Computed properties of InFeCl6 (P-1)

This crystal was built from InFeF6 (R-3; itself a constructed crystal) by replacing F by Cl.

Our DFT code relaxed the cell in HSE06, with our DFT code's soft PAW datasets, plane waves to 420 eV, Gaussian smearing of 0.02 eV, and energies, forces and stresses corrected to twice the k-points along each axis by r2SCAN's change. A copy was also relaxed with r2SCAN (our DFT code) and r2SCAN+rVV10 (our DFT code).

Computing times, on virtual CPUs of a shared AMD EPYC server
Method | k-points | One run
HSE06 (our DFT code) | 3×3×2 | 70 s on 2 CPUs
r2SCAN (our DFT code) | 4×4×3 | 70 s on 2 CPUs
r2SCAN+rVV10 (our DFT code) | 4×4×3 | 42 s on 2 CPUs
r2SCANh (VASP) | 2×2×2 | not given
One run is the wall time to compute the 16-atom cell from scratch, at fixed geometry with those k-points, plus any analysis of its bands, orbitals and charges, which differs between methods. Semilocal runs correct the energies, forces and stresses of HSE06 (our DFT code) for a coarse k-mesh, and a single run's time leaves them out.

To within 0.02 Å, the relaxed crystal has the higher symmetry R-3. In a test of crystals so near a higher symmetry, about one in twenty had stopped over 1 meV per atom short of its minimum. The HSE06 k-mesh is coarse, which can put its gap about 0.05 eV off. Bulk InFeCl6 was computed with one antiparallel order, which can lower its symmetry. At its relaxed geometry under PBEsol, the parallel order ends about 35 meV per magnetic atom higher, and no other order was tried.

The crystal is triclinic, P-1 (No. 2), with a = 6.230 Å, b = 6.230 Å, c = 6.658 Å, α = 117.9°, β = 90.0°, γ = 120.0°. Its sites are Cl 2i (0.393, 0.482, 0.243), 2i (0.089, 0.849, 0.243), 2i (0.760, 0.153, 0.243); Fe 1a (0, 0, 0); In 1f (1/2, 0, 1/2).

Property | Method and value
Band gap (eV) | HSE06 gives 2.60, r2SCAN gives 1.42, r2SCAN+rVV10 gives 1.40
Formation energy (eV/atom) | HSE06 gives −1.072, r2SCAN gives −1.163, r2SCAN+rVV10 gives −1.239
Volume per atom (Å³) | HSE06 gives 23.54, r2SCAN gives 23.11, r2SCAN+rVV10 gives 22.45
Harmonic-mean electron mass (m_e) | r2SCAN gives 2.451

PBEsol in our DFT code disagrees on the band gap, giving 0.63 eV. Local-orbital PBEsol in the program GPAW disagrees on the band gap, giving 0.66 eV. PBEsol+DMFT in the program w2dynamics has no result, as it moved more charge than its fixed density allows.

At 0 K, HSE06 finds no imaginary vibration at the zone centre.